Relaxed point defects in Zn7Mg20Mn8O35 (R-3)

Each is one defect in a periodic cell, named by the atoms that it adds and removes. Nearby atoms may have rearranged, and its site needn't be the most stable one. Unless it was free, the lattice is the bulk crystal's, which may come from another functional.

One interstitial H atom (HMg20Mn8O35Zn7, net moment 1 μB), relaxed in r2SCAN with the lattice free:
71
Lattice="-3.9916 -6.9136 -0.0413 4.0044 -6.921 -0.032 -11.9691 -11.4524 12.2866" pbc="T T T"
Mg 1.735 -8.935 -0.038
O -0.022 -4.699 0.893
O 1.11 -10.586 1.149
O -1.137 -12.546 1.151
O -1.732 -9.552 1.178
O -4.563 -8.626 1.21
O 0.619 -7.635 1.152
O -2.309 -6.614 1.174
Mg -1.667 -14.188 2.375
Mn -2.313 -11.221 2.423
Mn -5.163 -10.297 2.42
Mg 0.001 -9.222 2.422
Mg -2.851 -8.207 2.434
Mn -0.526 -6.238 2.357
Mg -3.454 -5.287 2.413
H -3.877 -11.177 2.788
O -2.712 -12.869 3.625
O -5.803 -11.862 3.622
O -0.541 -10.856 3.611
O -6.271 -8.856 3.628
O -1.11 -7.862 3.634
O -3.985 -6.867 3.661
O -3.339 -9.598 3.814
Zn -3.417 -14.443 4.846
Zn -5.658 -16.405 4.871
Mg -6.255 -13.488 4.86
Mn -3.961 -11.43 4.85
Zn -6.847 -10.482 4.878
Mg -4.582 -8.475 4.916
Mg -5.086 -5.537 4.908
O -6.236 -18.103 6.096
O -3.977 -16.092 6.069
O -6.83 -15.089 6.119
O -4.573 -13.105 6.099
O -7.373 -12.128 6.073
O -5.107 -10.13 6.142
O -5.722 -7.174 6.102
Mg -6.861 -19.728 7.28
Mg -7.365 -16.763 7.31
Zn -5.122 -14.77 7.32
Mg -5.693 -11.771 7.331
Zn -8.538 -10.823 7.342
Mn -7.983 -13.793 7.366
Zn -6.275 -8.841 7.351
O -7.969 -18.397 8.538
O -10.806 -17.38 8.541
O -8.53 -15.527 8.544
O -11.443 -14.433 8.547
O -9.209 -12.44 8.548
O -5.675 -16.459 8.552
O -6.189 -13.379 8.559
Mg -8.528 -20.024 9.769
Mn -11.434 -19.076 9.783
Mg -9.101 -17.098 9.779
Mg -11.971 -16.095 9.762
Mn -6.81 -15.06 9.776
Mn -9.674 -14.13 9.786
Mg -10.288 -11.151 9.806
O -9.663 -18.735 11.019
O -12.601 -17.741 10.985
O -7.41 -16.763 11.017
O -10.245 -15.816 11.01
O -13.082 -14.734 11.017
O -10.843 -12.796 11.048
O -11.976 -20.71 11.114
Mg -12.552 -22.37 12.223
Mg -13.131 -19.376 12.241
Mg -10.811 -17.441 12.195
Mg -13.717 -16.427 12.189
Mg -11.4 -14.449 12.238
Zn -11.973 -11.487 12.275
